Relaxed structures from a DFT study of C on O's site next to Lu on Hf's site in HfO2 (P21/c); at a 3-fold site of O

They can include metastable forms, forms that only their symmetry keeps from distorting, and reference structures, such as a clean host or a free molecule. Many lattices were held, and may come from another functional. Learned potentials proposed many of the starting structures, and made any amorphous part.

A supercell with the defect (1 C, 31 Hf, 1 Lu and 63 O atoms, charge +3), relaxed in r2SCAN:
96
Lattice="1.7293 0 -10.4475 9.3624 0 5.2101 -5.1136 -10.3633 0.0068" pbc="T T T"
C -0.379 -4.942 -9.909
O -1.34 -8.554 -9.6
Hf 0.603 -2.286 -9.333
O -0.744 -5.846 -9.036
Hf -2.458 -10.102 -8.91
O 4.345 -0.964 -8.63
O 1.068 -9.073 -7.964
O 0.956 -3.793 -7.87
O 1.608 -1.299 -7.75
O 1.306 -6.565 -7.731
O 3.47 -4.149 -7.097
O -1.718 -9.477 -7.038
Hf 5.086 -5.372 -6.783
Hf 5.087 -0.211 -6.746
Hf -0.034 -5.321 -6.646
Hf 7.323 -2.759 -6.373
Hf 2.138 -7.991 -6.309
Hf 2.201 -2.793 -6.294
O -1.217 -6.871 -6.075
O 3.843 -6.853 -6.087
O 3.891 -1.654 -5.978
O 0.602 -9.118 -5.329
O 5.718 -9.083 -5.336
O 0.622 -3.933 -5.294
O 5.818 -3.88 -5.291
O 1.102 -6.429 -5.107
O 6.17 -6.427 -5.129
O 1.096 -1.255 -5.135
O 6.266 -1.282 -5.126
O 8.282 -3.827 -4.507
O -2.181 -8.636 -4.408
O 2.907 -8.649 -4.429
O 2.934 -3.473 -4.419
Hf 4.609 -7.586 -4.171
Hf -0.463 -7.555 -4.121
Hf 4.621 -2.338 -4.148
Hf 1.759 -10.173 -3.692
Hf -3.38 -10.131 -3.713
Hf 1.754 -4.989 -3.672
Hf 6.56 -5.003 -3.639
O -1.607 -6.027 -3.413
O 3.504 -6.022 -3.42
O 8.589 -0.963 -3.433
O 3.415 -0.911 -3.368
O 0.164 -9.058 -2.717
O 5.304 -9.029 -2.738
O 0.177 -3.829 -2.723
O 5.202 -3.829 -2.694
O 0.642 -1.294 -2.563
O 0.703 -6.527 -2.517
O 5.773 -6.522 -2.511
O 5.768 -1.35 -2.518
O 7.571 -4.342 -1.916
O -2.671 -9.578 -1.756
O 2.502 -9.533 -1.817
O 2.469 -4.316 -1.73
Hf -0.894 -5.393 -1.477
Hf 4.164 -5.406 -1.476
Hf 4.192 -0.235 -1.544
Hf 9.34 -0.221 -1.547
Hf 1.322 -2.696 -1.269
Hf 1.327 -7.991 -1.125
Hf 6.438 -7.998 -1.086
Hf 6.445 -2.817 -1.105
O -2.018 -7.045 -0.935
O 3.06 -6.953 -0.841
O 8.154 -1.741 -0.835
O 3.053 -1.82 -0.684
O -0.241 -9.159 -0.113
O 4.867 -9.112 -0.124
O 4.835 -3.911 -0.079
O 0.225 -6.534 0.045
O 0.174 -3.751 0.002
O 5.369 -6.436 0.092
O 0.323 -1.183 0.078
O 5.415 -1.244 0.107
O 7.182 -3.482 0.748
O 2.056 -8.583 0.82
Hf -1.253 -7.708 0.988
Hf 3.809 -7.544 1.075
Hf 8.88 -2.37 1.051
Hf 4.001 -2.285 1.116
Hf 0.962 -10.107 1.53
Hf 6.025 -4.989 1.518
Lu 0.815 -5.122 1.599
O 2.764 -5.936 1.734
O 7.716 -0.88 1.816
O 4.427 -9.014 2.489
O 4.459 -3.788 2.509
O 4.965 -6.494 2.734
O 4.996 -1.306 2.715
O 1.635 -9.481 3.436
O 6.779 -4.255 3.366
Hf 8.459 -0.179 3.696
Hf 5.563 -7.984 4.099
O 7.344 -1.757 4.468

A supercell with the defect (1 C, 31 Hf, 1 Lu and 63 O atoms, charge +3), relaxed in HSE06:
96
Lattice="1.7293 0 -10.4475 9.3624 0 5.2101 -5.1136 -10.3633 0.0068" pbc="T T T"
C -0.381 -4.945 -9.914
O -1.332 -8.571 -9.617
Hf 0.603 -2.281 -9.328
O -0.743 -5.845 -9.052
Hf -2.455 -10.1 -8.909
O 4.343 -0.966 -8.616
O 1.081 -9.075 -7.972
O 0.962 -3.793 -7.867
O 1.29 -6.567 -7.725
O 1.601 -1.297 -7.745
O -1.708 -9.462 -7.052
O 3.482 -4.133 -7.115
Hf 5.079 -5.375 -6.781
Hf 5.081 -0.209 -6.747
Hf -0.036 -5.317 -6.64
Hf 7.326 -2.758 -6.375
Hf 2.14 -7.992 -6.308
Hf 2.21 -2.795 -6.293
O -1.225 -6.857 -6.06
O 3.828 -6.837 -6.065
O 3.882 -1.637 -5.961
O 0.612 -9.115 -5.337
O 5.725 -9.079 -5.344
O 0.633 -3.933 -5.297
O 5.834 -3.879 -5.291
O 1.091 -6.428 -5.1
O 6.154 -6.428 -5.12
O 1.085 -1.26 -5.128
O 6.256 -1.282 -5.122
O 8.292 -3.838 -4.515
O -2.172 -8.651 -4.423
O 2.916 -8.665 -4.448
O 2.949 -3.491 -4.438
Hf 4.604 -7.587 -4.173
Hf -0.467 -7.555 -4.122
Hf 4.619 -2.338 -4.147
Hf 1.765 -10.173 -3.693
Hf -3.375 -10.134 -3.713
Hf 1.759 -4.99 -3.67
Hf 6.561 -5.005 -3.637
O -1.617 -6.042 -3.399
O 3.493 -6.039 -3.399
O 8.586 -0.972 -3.417
O 3.404 -0.932 -3.35
O 0.175 -9.063 -2.725
O 5.316 -9.027 -2.743
O 0.191 -3.828 -2.729
O 5.209 -3.832 -2.697
O 0.632 -1.292 -2.554
O 0.696 -6.528 -2.515
O 5.768 -6.515 -2.505
O 5.759 -1.35 -2.512
O 7.578 -4.334 -1.928
O -2.661 -9.567 -1.774
O 2.516 -9.516 -1.837
O 2.478 -4.302 -1.742
Hf -0.902 -5.402 -1.481
Hf 4.16 -5.406 -1.475
Hf 4.188 -0.238 -1.546
Hf 9.336 -0.221 -1.547
Hf 1.322 -2.696 -1.271
Hf 1.332 -7.992 -1.127
Hf 6.443 -7.997 -1.084
Hf 6.45 -2.819 -1.103
O -2.024 -7.044 -0.928
O 3.046 -6.932 -0.819
O 8.142 -1.724 -0.817
O 3.043 -1.813 -0.668
O -0.233 -9.158 -0.12
O 4.881 -9.113 -0.131
O 4.841 -3.908 -0.08
O 0.217 -6.542 0.043
O 0.181 -3.744 0.002
O 5.357 -6.437 0.1
O 0.309 -1.179 0.086
O 5.407 -1.246 0.115
O 7.195 -3.501 0.73
O 2.07 -8.608 0.796
Hf -1.254 -7.717 0.979
Hf 3.806 -7.546 1.076
Hf 8.876 -2.37 1.052
Hf 4 -2.28 1.12
Hf 0.969 -10.107 1.531
Hf 6.028 -4.989 1.522
Lu 0.809 -5.127 1.599
O 2.745 -5.972 1.767
O 7.705 -0.899 1.837
O 4.438 -9.017 2.482
O 4.469 -3.79 2.503
O 4.959 -6.491 2.743
O 4.987 -1.308 2.722
O 1.646 -9.464 3.418
O 6.788 -4.243 3.355
Hf 8.453 -0.18 3.698
Hf 5.567 -7.987 4.096
O 7.332 -1.744 4.488

A supercell with the defect (1 C, 31 Hf, 1 Lu and 63 O atoms, charge +3), relaxed in PBEsol:
96
Lattice="1.7293 0 -10.4475 9.3624 0 5.2101 -5.1136 -10.3633 0.0068" pbc="T T T"
C -0.377 -4.943 -9.918
O -1.338 -8.555 -9.604
Hf 0.602 -2.285 -9.332
O -0.741 -5.849 -9.041
Hf -2.459 -10.099 -8.911
O 4.347 -0.96 -8.632
O 1.07 -9.071 -7.96
O 0.954 -3.794 -7.869
O 1.609 -1.3 -7.751
O 1.304 -6.564 -7.734
O 3.466 -4.156 -7.097
O -1.713 -9.475 -7.039
Hf 5.084 -5.378 -6.782
Hf 5.09 -0.216 -6.747
Hf -0.031 -5.324 -6.645
Hf 7.318 -2.763 -6.373
Hf 2.137 -7.996 -6.308
Hf 2.199 -2.799 -6.295
O -1.219 -6.869 -6.069
O 3.843 -6.856 -6.081
O 3.888 -1.656 -5.982
O 0.604 -9.119 -5.326
O 5.72 -9.087 -5.333
O 0.623 -3.934 -5.291
O 5.818 -3.881 -5.292
O 1.103 -6.427 -5.107
O 6.171 -6.429 -5.131
O 1.095 -1.254 -5.136
O 6.263 -1.281 -5.129
O 8.28 -3.827 -4.511
O -2.179 -8.636 -4.41
O 2.909 -8.649 -4.43
O 2.935 -3.472 -4.421
Hf 4.612 -7.582 -4.17
Hf -0.461 -7.548 -4.119
Hf 4.622 -2.334 -4.148
Hf 1.756 -10.167 -3.692
Hf -3.382 -10.125 -3.714
Hf 1.752 -4.984 -3.671
Hf 6.559 -5.002 -3.64
O -1.611 -6.027 -3.408
O 3.504 -6.019 -3.419
O 8.588 -0.963 -3.433
O 3.414 -0.909 -3.37
O 0.165 -9.058 -2.716
O 5.307 -9.029 -2.736
O 0.176 -3.828 -2.723
O 5.202 -3.826 -2.693
O 0.641 -1.294 -2.564
O 0.704 -6.528 -2.517
O 5.771 -6.524 -2.512
O 5.767 -1.351 -2.519
O 7.573 -4.345 -1.917
O -2.668 -9.575 -1.761
O 2.506 -9.531 -1.819
O 2.471 -4.314 -1.733
Hf -0.894 -5.395 -1.473
Hf 4.166 -5.41 -1.477
Hf 4.192 -0.241 -1.544
Hf 9.343 -0.225 -1.548
Hf 1.318 -2.7 -1.268
Hf 1.325 -7.995 -1.126
Hf 6.437 -8.003 -1.085
Hf 6.444 -2.822 -1.106
O -2.019 -7.045 -0.934
O 3.057 -6.951 -0.838
O 8.153 -1.741 -0.835
O 3.051 -1.82 -0.685
O -0.239 -9.159 -0.113
O 4.868 -9.111 -0.123
O 4.837 -3.909 -0.079
O 0.227 -6.533 0.046
O 0.17 -3.757 0.005
O 5.368 -6.433 0.091
O 0.323 -1.187 0.078
O 5.417 -1.24 0.104
O 7.184 -3.481 0.748
O 2.06 -8.583 0.816
Hf -1.25 -7.708 0.985
Hf 3.811 -7.538 1.077
Hf 8.882 -2.365 1.051
Hf 4.005 -2.281 1.116
Hf 0.962 -10.101 1.53
Hf 6.022 -4.984 1.519
Lu 0.807 -5.123 1.602
O 2.751 -5.939 1.74
O 7.715 -0.88 1.818
O 4.426 -9.014 2.491
O 4.458 -3.788 2.51
O 4.961 -6.495 2.731
O 4.998 -1.305 2.714
O 1.639 -9.479 3.435
O 6.778 -4.257 3.369
Hf 8.46 -0.186 3.698
Hf 5.561 -7.988 4.098
O 7.341 -1.757 4.47

A supercell with the defect (1 C, 31 Hf, 1 Lu and 63 O atoms, charge +3), relaxed in RPBE:
96
Lattice="1.7293 0 -10.4475 9.3624 0 5.2101 -5.1136 -10.3633 0.0068" pbc="T T T"
C -0.381 -4.937 -9.912
O -1.356 -8.521 -9.568
Hf 0.608 -2.289 -9.338
O -0.75 -5.85 -9.039
Hf -2.457 -10.101 -8.911
O 4.343 -0.968 -8.65
O 1.048 -9.07 -7.956
O 0.947 -3.793 -7.869
O 1.621 -1.304 -7.756
O 1.322 -6.563 -7.742
O 3.457 -4.17 -7.071
O -1.732 -9.502 -7.013
Hf 5.093 -5.366 -6.785
Hf 5.092 -0.217 -6.746
Hf -0.032 -5.327 -6.65
Hf 7.321 -2.758 -6.373
Hf 2.133 -7.991 -6.311
Hf 2.191 -2.794 -6.292
O -1.201 -6.898 -6.101
O 3.861 -6.88 -6.132
O 3.903 -1.678 -6
O 0.587 -9.126 -5.319
O 5.706 -9.09 -5.326
O 0.608 -3.938 -5.285
O 5.8 -3.881 -5.288
O 1.118 -6.427 -5.116
O 6.182 -6.426 -5.138
O 6.282 -1.283 -5.132
O 1.108 -1.247 -5.142
O 8.272 -3.816 -4.492
O -2.201 -8.608 -4.378
O 2.884 -8.615 -4.395
O 2.907 -3.439 -4.384
Hf 4.611 -7.587 -4.172
Hf -0.48 -2.369 -4.161
Hf -0.462 -7.552 -4.12
Hf 4.62 -2.337 -4.148
Hf 1.753 -10.172 -3.69
Hf -3.388 -10.125 -3.71
Hf 1.75 -4.989 -3.671
Hf 6.549 -5.004 -3.635
O 3.529 -5.984 -3.456
O 8.598 -0.947 -3.463
O -1.588 -5.995 -3.443
O 3.431 -0.877 -3.395
O 0.149 -9.054 -2.71
O 5.287 -9.033 -2.732
O 0.16 -3.827 -2.716
O 5.185 -3.824 -2.683
O 0.651 -1.298 -2.573
O 0.716 -6.531 -2.523
O 5.778 -6.536 -2.516
O 5.779 -1.355 -2.525
O 7.558 -4.363 -1.895
O 2.475 -9.57 -1.777
O -2.695 -9.606 -1.72
O 2.445 -4.351 -1.697
Hf -0.888 -5.382 -1.472
Hf 4.162 -5.409 -1.472
Hf 4.191 -0.234 -1.543
Hf 9.341 -0.222 -1.548
Hf 1.324 -2.698 -1.268
Hf 1.322 -7.99 -1.126
Hf 6.433 -8.001 -1.084
Hf 6.442 -2.817 -1.105
O -1.999 -7.063 -0.964
O 3.085 -6.997 -0.88
O 8.178 -1.776 -0.868
O 3.07 -1.842 -0.709
O -0.25 -9.163 -0.107
O 4.847 -9.112 -0.114
O 4.823 -3.918 -0.074
O 0.237 -6.521 0.04
O 0.171 -3.756 0.009
O 5.385 -6.434 0.083
O 0.345 -1.186 0.071
O 5.425 -1.239 0.099
O 7.158 -3.446 0.779
O 2.02 -8.521 0.87
Hf -1.25 -7.702 0.99
Hf 3.808 -7.535 1.078
Hf 4.001 -2.292 1.112
Hf 0.958 -10.101 1.529
Hf 6.02 -4.989 1.516
Lu 0.834 -5.116 1.594
O 2.812 -5.857 1.671
O 7.742 -0.837 1.776
O 4.41 -9.005 2.501
O 4.445 -3.778 2.521
O 4.975 -6.498 2.727
O 5.012 -1.303 2.705
O 6.761 -4.278 3.383
O 1.611 -9.516 3.471
Hf 8.463 -0.179 3.695
Hf 5.563 -7.979 4.104
O 7.368 -1.784 4.436

A supercell with the defect (1 C, 47 Hf, 1 Lu and 95 O atoms, charge +3), relaxed in r2SCAN:
144
Lattice="-4.2489 10.3633 -5.2169 4.2489 10.3633 5.2169 11.0918 -5.1816 -5.2374" pbc="T T T"
Hf 7.783 5.432 -8.93
O 6.172 6.506 -7.973
O 6.712 3.862 -7.755
O 6.653 9.025 -7.736
O 8.549 0.986 -7.092
O 8.491 11.284 -7.079
O 3.387 6.022 -7.047
O 8.477 6.007 -7.028
Hf 5.101 4.942 -6.756
Hf 5.088 10.142 -6.763
Hf 7.284 7.541 -6.35
Hf 7.321 2.378 -6.303
Hf 2.214 7.534 -6.349
O 9.046 8.51 -6.157
O 8.97 -1.682 -6.087
O 3.924 8.606 -6.065
O 3.921 3.442 -6.032
O 9.019 3.478 -6.013
O -1.191 8.577 -5.897
O 10.843 -3.899 -5.352
O 5.732 1.248 -5.291
O 10.845 1.25 -5.344
O 5.723 6.417 -5.342
O 10.844 6.391 -5.349
O 0.596 6.461 -5.323
O 0.633 11.624 -5.323
O 5.811 11.664 -5.293
O 6.225 3.919 -5.126
O 1.182 9.145 -5.11
O 6.193 9.116 -5.119
C 8.979 10.606 -4.689
O 8.274 11.717 -4.503
O 8.042 1.713 -4.42
O 2.898 6.915 -4.423
O 7.992 6.976 -4.385
O -2.152 12.085 -4.406
O 2.942 12.146 -4.401
Hf 9.767 -2.373 -4.169
Hf 9.761 2.803 -4.162
Hf 9.81 7.817 -4.243
Hf 4.621 7.948 -4.16
Hf 4.659 2.816 -4.128
Hf -0.221 8.083 -4.102
Hf -0.446 13.195 -4.118
Hf 4.641 13.243 -4.15
Hf 9.958 13.253 -4.134
O 8.617 9.701 -3.815
Hf 6.876 0.209 -3.669
Hf 11.986 0.203 -3.723
Hf 1.755 5.374 -3.689
Hf 6.854 5.391 -3.7
Hf 12.01 5.38 -3.732
Hf 1.807 10.642 -3.691
Hf 6.892 15.747 -3.715
Lu 11.898 10.409 -3.639
Hf 6.559 10.557 -3.63
O 8.592 -0.872 -3.42
O 3.485 4.319 -3.428
O 8.598 4.335 -3.443
O -1.642 9.361 -3.397
O 3.537 9.543 -3.445
O 8.594 14.577 -3.432
O 3.494 14.742 -3.434
O 10.43 6.466 -2.755
O 5.289 1.327 -2.7
O 10.408 1.332 -2.725
O 5.296 6.524 -2.722
O 0.195 6.56 -2.727
O 0.192 11.708 -2.718
O 5.206 11.744 -2.7
O 10.306 11.743 -2.667
O 5.325 16.878 -2.738
O 5.776 -1.339 -2.495
O 5.798 3.849 -2.513
O 10.916 3.831 -2.544
O 0.712 3.851 -2.494
O 5.783 9.031 -2.501
O 10.66 8.97 -2.512
O 0.749 9.063 -2.512
O 0.707 14.236 -2.509
O 5.803 14.217 -2.523
O 7.567 11.213 -1.904
O 2.491 0.845 -1.797
O 7.62 0.865 -1.782
O 2.495 6.038 -1.807
O 7.608 6.044 -1.804
O 12.705 6.033 -1.806
O 2.485 11.212 -1.774
O 2.509 16.446 -1.762
Hf 9.326 4.974 -1.555
Hf 4.219 -0.202 -1.524
Hf -0.888 4.982 -1.541
Hf 4.219 4.966 -1.524
Hf -0.883 10.117 -1.535
Hf 4.177 10.143 -1.48
Hf -0.913 15.334 -1.475
Hf 4.224 15.343 -1.529
Hf 9.324 10.23 -1.433
Hf 1.345 18.031 -1.268
Hf 11.542 2.424 -1.189
Hf 1.331 2.385 -1.088
Hf 6.431 2.387 -1.092
Hf 1.323 7.537 -1.074
Hf 6.432 7.544 -1.076
Hf 11.518 7.544 -1.097
Hf 1.329 12.768 -1.106
Hf 6.434 12.763 -1.08
O 8.141 8.676 -0.862
O 13.312 3.413 -0.775
O 3.057 3.458 -0.802
O 8.181 3.46 -0.828
O 3.038 8.624 -0.816
O 3.073 13.801 -0.849
O 4.861 6.434 -0.108
O 9.968 6.433 -0.128
O 4.877 11.622 -0.109
O 0.199 14.187 0.049
O 0.189 16.971 -0.001
O 0.231 3.92 0.1
O 5.374 3.935 0.101
O 10.528 3.911 0.079
O 0.255 9.094 0.09
O 5.349 9.108 0.098
O 10.459 9.116 0.117
O 5.379 14.293 0.089
O 0.312 19.541 0.077
O 2.064 6.895 0.793
O 7.167 6.927 0.808
O 12.298 6.895 0.773
O 2.044 12.129 0.829
O 7.21 12.06 0.775
Hf 3.775 7.976 1.061
Hf 8.9 7.982 1.079
Hf 3.796 13.179 1.075
Hf 5.987 5.396 1.523
Hf 6.003 10.593 1.504
O 2.752 14.781 1.728
O 2.623 4.329 1.823
O 2.608 9.486 1.81
O 7.698 9.456 1.838
O 4.426 6.536 2.498
O 4.433 11.704 2.496
O 4.902 9.069 2.662
Hf 3.339 10.187 3.692
